Relaxed structures from a DFT study of these cases:
- bis(tert-butylimido)bis(dimethylamido)molybdenum adsorbed on bare Cu(111)
- the reaction Mo(NtBu)2(NMe2)2 → Mo(NtBu)2(NMe2)* + NMe2* (Mo(NtBu)2(NMe2)2 = bis(tert-butylimido)bis(dimethylamido)molybdenum) on bare Cu(111)
- the reaction Mo(NtBu)2(NMe2)2 → C12H29MoN4* + H* (by C-H scission; Mo(NtBu)2(NMe2)2 = bis(tert-butylimido)bis(dimethylamido)molybdenum) on bare Cu(111)
- the reaction Mo(NtBu)2(NMe2)2 → Mo(NtBu)(NMe2)2* + NtBu* (Mo(NtBu)2(NMe2)2 = bis(tert-butylimido)bis(dimethylamido)molybdenum) on bare Cu(111)

They can include metastable forms and reference structures, such as a clean host or a free molecule. Learned potentials proposed many of the starting structures, and made any amorphous part.

A slab (C12Cu108H30MoN4), relaxed in r2SCAN+rVV10 with the first 54 atoms held:
155
Lattice="13.0813 0 0 -6.5407 11.3288 0 0 0 30" pbc="T T F"
Cu 2.907 0 6
Cu 7.267 0 6
Cu 11.628 0 6
Cu 0.727 1.259 6
Cu 5.087 1.259 6
Cu 9.448 1.259 6
Cu -1.454 2.518 6
Cu 2.907 2.518 6
Cu 7.267 2.518 6
Cu 0.727 3.776 6
Cu 5.087 3.776 6
Cu 9.448 3.776 6
Cu -1.454 5.035 6
Cu 2.907 5.035 6
Cu 7.267 5.035 6
Cu -3.634 6.294 6
Cu 0.727 6.294 6
Cu 5.087 6.294 6
Cu -1.454 7.552 6
Cu 2.907 7.552 6
Cu 7.267 7.552 6
Cu -3.634 8.811 6
Cu 0.727 8.811 6
Cu 5.087 8.811 6
Cu -5.814 10.07 6
Cu -1.454 10.07 6
Cu 2.907 10.07 6
Cu 1.454 0 8.056
Cu 5.814 0 8.056
Cu 10.174 0 8.056
Cu -0.727 1.259 8.056
Cu 3.634 1.259 8.056
Cu 7.994 1.259 8.056
Cu 1.454 2.518 8.056
Cu 5.814 2.518 8.056
Cu 10.174 2.518 8.056
Cu -0.727 3.776 8.056
Cu 3.634 3.776 8.056
Cu 7.994 3.776 8.056
Cu -2.907 5.035 8.056
Cu 1.454 5.035 8.056
Cu 5.814 5.035 8.056
Cu -0.727 6.294 8.056
Cu 3.634 6.294 8.056
Cu 7.994 6.294 8.056
Cu -2.907 7.552 8.056
Cu 1.454 7.552 8.056
Cu 5.814 7.552 8.056
Cu -5.087 8.811 8.056
Cu -0.727 8.811 8.056
Cu 3.634 8.811 8.056
Cu -2.907 10.07 8.056
Cu 1.454 10.07 8.056
Cu 5.814 10.07 8.056
Cu 8.729 0.005 10.077
Cu 2.183 1.267 10.077
Cu 6.524 1.253 10.116
Cu 10.911 1.269 10.101
Cu -0.004 2.53 10.086
Cu 4.375 2.484 10.141
Cu 8.73 2.541 10.142
Cu 2.178 3.78 10.094
Cu 6.535 3.773 10.091
Cu 10.874 3.771 10.12
Cu 0.005 5.039 10.069
Cu 4.358 5.027 10.093
Cu 8.732 5.013 10.145
Cu -2.182 6.298 10.078
Cu 2.179 6.294 10.102
Cu 6.537 6.292 10.088
Cu -0.007 7.545 10.101
Cu 8.723 7.535 10.094
Cu 4.357 7.551 10.093
Cu -2.17 8.834 10.14
Cu 2.179 8.813 10.091
Cu 6.535 8.807 10.088
Cu -4.363 10.058 10.082
Cu -0.019 10.068 10.117
Cu 4.363 10.066 10.086
Cu -2.173 11.326 10.135
Cu 6.539 11.327 10.086
Cu 7.345 -0.001 12.073
Cu 0.712 1.257 12.097
Cu 9.469 1.262 12.12
Cu -1.432 2.519 12.146
Cu 2.876 2.529 12.119
Cu 7.25 2.528 12.114
Cu 0.722 3.792 12.138
Cu 5.065 3.772 12.136
Cu 2.902 5.035 12.14
Cu 7.227 5.045 12.107
Cu -1.424 5.059 12.067
Cu -3.62 6.305 12.139
Cu 0.735 6.294 12.142
Cu 5.066 6.292 12.125
Cu -1.455 7.553 12.141
Cu 2.907 7.552 12.135
Cu 7.256 7.551 12.116
Cu -3.664 8.795 12.124
Cu 0.738 8.797 12.113
Cu 5.083 8.801 12.137
Cu 2.926 10.057 12.124
Cu 7.236 10.053 12.13
Cu -3.723 11.322 12.063
Cu 5.088 11.314 12.115
Cu 5.067 1.255 12.305
Cu -1.474 10.054 12.28
Cu 9.393 3.791 12.434
N -1.485 11.295 13.859
H 2.941 0.001 14.154
H 0.623 11.32 14.193
H 7.129 5.501 14.285
Mo -1.789 4.197 14.404
H 7.001 2.986 14.471
N 9.502 4.026 14.563
H 0.588 7.451 14.598
C -0.323 11.21 14.744
C -2.662 11.299 14.729
H 11.846 0.415 14.836
H 10.338 1.337 14.947
H 0.905 1.603 14.883
N -0.992 2.496 14.974
H -1.792 8.04 15.111
H 0.924 3.348 15.165
C 7.683 5.561 15.232
H 8.382 6.398 15.16
C 11.364 1.285 15.307
H -0.288 10.242 15.263
H 3.884 0.849 15.39
C 0.393 2.426 15.404
N -1.091 5.479 15.354
H -2.699 10.395 15.354
H 6.187 0.675 15.501
C 7.463 3.069 15.463
C 8.421 4.257 15.518
H 1.452 6.249 15.564
C 0.723 7.06 15.611
H 7.998 2.141 15.671
H 6.954 5.768 16.02
C -1.645 7.696 16.139
H 6.664 3.189 16.199
C -0.614 6.563 16.169
H 1.123 7.86 16.24
H 11.365 1.124 16.394
H 0.451 2.239 16.485
H -2.607 7.356 16.529
H -1.3 8.535 16.748
C 9.038 4.332 16.922
H 9.711 5.186 16.99
H 9.609 3.425 17.136
H 0.304 5.224 17.604
C -0.421 6.039 17.598
H 8.252 4.438 17.671
H -1.362 5.668 18.005
H -0.051 6.84 18.242

A slab (C12Cu108H30MoN4), relaxed in r2SCAN+rVV10 with the first 54 atoms held:
155
Lattice="13.0813 0 0 -6.5407 11.3288 0 0 0 30" pbc="T T F"
Cu 2.907 0 6
Cu 7.267 0 6
Cu 11.628 0 6
Cu 0.727 1.259 6
Cu 5.087 1.259 6
Cu 9.448 1.259 6
Cu -1.454 2.518 6
Cu 2.907 2.518 6
Cu 7.267 2.518 6
Cu 0.727 3.776 6
Cu 5.087 3.776 6
Cu 9.448 3.776 6
Cu -1.454 5.035 6
Cu 2.907 5.035 6
Cu 7.267 5.035 6
Cu -3.634 6.294 6
Cu 0.727 6.294 6
Cu 5.087 6.294 6
Cu -1.454 7.552 6
Cu 2.907 7.552 6
Cu 7.267 7.552 6
Cu -3.634 8.811 6
Cu 0.727 8.811 6
Cu 5.087 8.811 6
Cu -5.814 10.07 6
Cu -1.454 10.07 6
Cu 2.907 10.07 6
Cu 1.454 0 8.056
Cu 5.814 0 8.056
Cu 10.174 0 8.056
Cu -0.727 1.259 8.056
Cu 3.634 1.259 8.056
Cu 7.994 1.259 8.056
Cu 1.454 2.518 8.056
Cu 5.814 2.518 8.056
Cu 10.174 2.518 8.056
Cu -0.727 3.776 8.056
Cu 3.634 3.776 8.056
Cu 7.994 3.776 8.056
Cu -2.907 5.035 8.056
Cu 1.454 5.035 8.056
Cu 5.814 5.035 8.056
Cu -0.727 6.294 8.056
Cu 3.634 6.294 8.056
Cu 7.994 6.294 8.056
Cu -2.907 7.552 8.056
Cu 1.454 7.552 8.056
Cu 5.814 7.552 8.056
Cu -5.087 8.811 8.056
Cu -0.727 8.811 8.056
Cu 3.634 8.811 8.056
Cu -2.907 10.07 8.056
Cu 1.454 10.07 8.056
Cu 5.814 10.07 8.056
Cu 4.354 0 10.085
Cu 8.724 -0.001 10.095
Cu 2.166 1.256 10.11
Cu 6.537 1.256 10.094
Cu 10.902 1.255 10.102
Cu -0.005 2.508 10.102
Cu 4.355 2.51 10.092
Cu 8.714 2.515 10.095
Cu 2.177 3.772 10.095
Cu 6.534 3.77 10.085
Cu 10.894 3.778 10.089
Cu -0.001 5.036 10.089
Cu 4.356 5.025 10.082
Cu 8.723 5.031 10.078
Cu -2.169 6.316 10.122
Cu 2.181 6.292 10.09
Cu 6.551 6.311 10.125
Cu -0.027 7.553 10.14
Cu 4.366 7.559 10.094
Cu 8.706 7.559 10.1
Cu -2.166 8.797 10.114
Cu 2.184 8.807 10.087
Cu 6.559 8.806 10.147
Cu -4.372 10.071 10.118
Cu 0.004 10.07 10.091
Cu 4.375 10.072 10.113
Cu 6.541 11.322 10.077
Cu 2.932 0.008 12.135
Cu 7.277 0.011 12.125
Cu 5.089 1.271 12.137
Cu 9.44 1.261 12.137
Cu 2.903 2.518 12.135
Cu 7.263 2.514 12.138
Cu 11.611 2.539 12.131
Cu 0.727 3.771 12.123
Cu 5.076 3.763 12.123
Cu 9.439 3.766 12.132
Cu -1.456 5.013 12.107
Cu 2.898 5.026 12.135
Cu 7.26 5.002 12.097
Cu 0.741 6.283 12.109
Cu 5.046 6.258 12.088
Cu 9.435 6.275 12.092
Cu 2.904 7.553 12.129
Cu -3.606 8.827 12.118
Cu 0.748 8.825 12.105
Cu -1.442 10.111 12.098
Cu 2.912 10.073 12.133
Cu 11.613 0.025 12.163
Cu 0.726 1.269 12.176
Cu 5.08 8.79 12.154
Cu -5.83 10.096 12.211
Cu 7.295 7.545 12.279
Cu -1.477 7.556 12.357
H -0.054 0.104 13.119
C 6.737 8.656 14.089
N 7.373 7.449 14.317
H 7.333 9.546 14.3
N -1.413 7.643 14.396
H 5.7 8.728 14.428
H 5.478 6.526 14.537
H -1.486 9.761 14.501
H -0.841 5.616 14.559
H 0.149 9.068 14.584
H 6.872 5.438 14.668
H 0.498 6.774 14.68
Mo -3.528 7.381 14.671
C 6.507 6.433 14.911
C -0.553 6.591 14.95
C -0.898 8.925 14.889
H 10.796 3.459 14.987
H 8.207 3.51 15.175
N 9.586 5.773 15.365
H -4.597 11.167 15.617
N -3.701 8.657 15.855
C 10.818 3.789 16.029
H -0.625 6.573 16.048
H 6.495 6.561 16.002
H -0.944 8.951 15.986
H -2.89 11.196 16.064
C 8.339 3.856 16.203
H -1.32 4.299 16.217
C 9.616 4.699 16.331
C -3.895 10.991 16.435
H 7.459 4.419 16.508
H 6.929 9.419 16.646
H 10.77 2.907 16.671
H 8.427 2.982 16.852
C -3.999 9.546 16.943
H 2.423 0.363 17.243
C 7.658 9.256 17.439
C 9.727 5.284 17.741
H -2.44 5.872 17.836
H 7.58 8.222 17.78
H -1.991 9.541 17.776
H 8.874 5.933 17.949
C -3.009 9.314 18.091
H -5.665 9.919 18.272
H -3.051 8.277 18.425
H 9.747 4.482 18.483
H -3.261 9.964 18.933

A slab (C12Cu108H30MoN4), relaxed in r2SCAN+rVV10 with the first 54 atoms held:
155
Lattice="13.0813 0 0 -6.5407 11.3288 0 0 0 30" pbc="T T F"
Cu 2.907 0 6
Cu 7.267 0 6
Cu 11.628 0 6
Cu 0.727 1.259 6
Cu 5.087 1.259 6
Cu 9.448 1.259 6
Cu -1.454 2.518 6
Cu 2.907 2.518 6
Cu 7.267 2.518 6
Cu 0.727 3.776 6
Cu 5.087 3.776 6
Cu 9.448 3.776 6
Cu -1.454 5.035 6
Cu 2.907 5.035 6
Cu 7.267 5.035 6
Cu -3.634 6.294 6
Cu 0.727 6.294 6
Cu 5.087 6.294 6
Cu -1.454 7.552 6
Cu 2.907 7.552 6
Cu 7.267 7.552 6
Cu -3.634 8.811 6
Cu 0.727 8.811 6
Cu 5.087 8.811 6
Cu -5.814 10.07 6
Cu -1.454 10.07 6
Cu 2.907 10.07 6
Cu 1.454 0 8.056
Cu 5.814 0 8.056
Cu 10.174 0 8.056
Cu -0.727 1.259 8.056
Cu 3.634 1.259 8.056
Cu 7.994 1.259 8.056
Cu 1.454 2.518 8.056
Cu 5.814 2.518 8.056
Cu 10.174 2.518 8.056
Cu -0.727 3.776 8.056
Cu 3.634 3.776 8.056
Cu 7.994 3.776 8.056
Cu -2.907 5.035 8.056
Cu 1.454 5.035 8.056
Cu 5.814 5.035 8.056
Cu -0.727 6.294 8.056
Cu 3.634 6.294 8.056
Cu 7.994 6.294 8.056
Cu -2.907 7.552 8.056
Cu 1.454 7.552 8.056
Cu 5.814 7.552 8.056
Cu -5.087 8.811 8.056
Cu -0.727 8.811 8.056
Cu 3.634 8.811 8.056
Cu -2.907 10.07 8.056
Cu 1.454 10.07 8.056
Cu 5.814 10.07 8.056
Cu 0 0.004 10.1
Cu 4.358 -0.001 10.096
Cu 8.728 0.011 10.124
Cu 2.183 1.258 10.087
Cu 6.543 1.259 10.095
Cu 10.898 1.262 10.111
Cu -0.014 2.514 10.121
Cu 4.362 2.517 10.092
Cu 8.729 2.518 10.109
Cu 2.195 3.789 10.114
Cu 6.546 3.779 10.088
Cu 10.897 3.766 10.11
Cu 0.001 5.029 10.099
Cu 4.348 5.042 10.107
Cu 8.729 5.024 10.122
Cu -2.183 6.287 10.095
Cu 2.185 6.289 10.105
Cu 6.532 6.302 10.086
Cu 0.002 7.546 10.096
Cu -4.362 7.557 10.087
Cu 4.357 7.557 10.084
Cu -2.183 8.811 10.095
Cu 2.181 8.798 10.093
Cu 6.53 8.814 10.107
Cu -4.362 10.07 10.1
Cu -0.002 10.063 10.088
Cu 4.355 10.067 10.107
Cu 0.756 1.25 12.135
Cu 5.081 1.253 12.137
Cu 2.916 2.508 12.122
Cu 7.23 2.518 12.122
Cu 0.75 3.778 12.122
Cu 5.09 3.78 12.113
Cu -1.434 5.067 12.124
Cu 7.245 5.056 12.116
Cu -3.639 6.322 12.131
Cu 0.732 6.295 12.143
Cu 5.081 6.301 12.135
Cu -1.46 7.558 12.127
Cu 7.274 7.563 12.115
Cu -3.635 8.817 12.14
Cu 0.718 8.807 12.115
Cu 2.9 10.048 12.134
Cu -5.811 10.067 12.145
Cu -1.46 10.068 12.132
Cu -3.631 11.326 12.143
Cu 0.703 11.314 12.12
Cu 5.107 11.294 12.128
Cu 9.412 1.199 12.215
Cu -1.378 2.517 12.218
Cu 9.407 3.846 12.22
Cu 2.916 5.049 12.246
Cu 2.907 7.553 12.157
Cu 5.075 8.798 12.175
N 10.175 2.524 13.357
Mo 3.411 6.811 14.539
H -0.412 7.909 14.537
H 1.046 10.044 14.53
H 6.266 5.997 14.71
H 7.029 7.581 14.683
C 10.171 2.509 14.817
H 3.849 3.032 14.786
H 10.436 0.365 14.895
H 8.205 1.604 14.944
H 5.036 4.326 14.894
H 11.948 1.276 14.977
H 8.192 3.373 14.971
H 1.518 3.488 14.955
H -1.178 3.793 14.962
H 10.362 4.661 15.001
N 3.016 4.949 14.983
H 0.931 5.145 15.111
C 6.311 6.953 15.234
C 10.908 1.258 15.315
C 8.725 2.487 15.328
C 10.88 3.762 15.346
C 4.07 3.991 15.275
N 5.013 7.602 15.293
N 2.168 7.712 15.293
H 5.744 9.564 15.336
C 1.719 4.463 15.42
C -0.245 7.847 15.617
C 1.183 9.914 15.608
H -0.323 6.802 15.92
C 5.11 8.899 15.939
H 2.142 10.354 15.887
C 1.119 8.433 15.983
H 4.13 9.356 16.034
H -1.032 8.416 16.115
H 0.387 10.457 16.122
H 6.691 6.79 16.252
H 10.888 1.195 16.407
H 8.694 2.47 16.421
H -2.172 3.765 16.44
H 4.145 3.828 16.359
H 1.7 4.339 16.511
H 5.569 8.796 16.931
C 1.392 8.249 17.483
H 1.367 7.191 17.748
H 2.368 8.656 17.751
H 0.624 8.774 18.055
